Relaxed structures: P-4m2 Si3Ge(112) [diamond structure (110)] on F-43m BeTe(110)

1 cell of Si3Ge(112) on 2 of BeTe(110), with [1-10] along [001]; the film is strained by +3.2% and +2.9% in the plane and −1.5% along its normal. The learned potential PET-MAD placed the film on the substrate, for up to three pairs of terminations. DFT then relaxed up to 6 Å on each side of the interface, with the rest of the substrate held and the rest of the film rigid, and the same atoms of each slab alone.

The strained slab of P-4m2 Si3Ge(112) [diamond structure (110)] alone (Ge12H4Si36), relaxed in r2SCAN+rVV10:
52
Lattice="0 5.6448 0 -7.983 0 0 0 0 35.84" pbc="T T F"
Ge -4.035 1.308 6.749
Si -0.001 1.474 6.992
Si -2.052 2.467 7.532
Si -5.97 2.526 7.555
Si -7.976 0.03 8.845
Si -4.036 0.104 8.879
Si -5.982 4.383 8.911
Ge -2.038 4.382 8.878
Si -4.006 1.47 10.796
Ge -0.02 1.453 10.791
Si -5.983 2.842 10.771
Si -2.034 2.842 10.799
Si -3.98 0.041 12.696
Si -0.045 0.014 12.725
Ge -5.996 4.297 12.717
Si -2.018 4.281 12.703
Ge -4.01 1.475 14.627
Si -0.032 1.458 14.613
Si -6.042 2.836 14.634
Si -1.994 2.864 14.605
Si -4.056 0.014 16.543
Si -0.007 0.041 16.514
Si -6.028 4.281 16.522
Ge -2.023 4.297 16.536
Si -4.042 1.458 18.431
Ge -0.037 1.475 18.445
Si -6.004 2.864 18.423
Si -2.069 2.836 18.452
Si -4.018 0.041 20.333
Si -2.056 4.281 20.34
Si -0.083 0.014 20.361
Ge -6.033 4.297 20.354
Si -0.069 1.458 22.249
Si -2.031 2.864 22.242
Ge -4.047 1.475 22.263
Si -6.079 2.836 22.27
Si -0.029 0.029 24.141
Si -4.076 0.016 24.18
Si -6.047 4.277 24.155
Ge -2.047 4.294 24.172
Si -6.017 2.845 26.046
Si -4.048 1.469 26.054
Ge -0.046 1.464 26.079
Si -2.073 2.823 26.08
Si -4.02 0.017 27.91
Ge -6.02 4.316 27.928
Si -2.064 4.304 27.911
Si -0.073 5.605 27.943
H -4.011 0.82 29.172
H -0.073 0.766 29.2
H -5.997 3.476 29.218
H -2.089 3.519 29.183
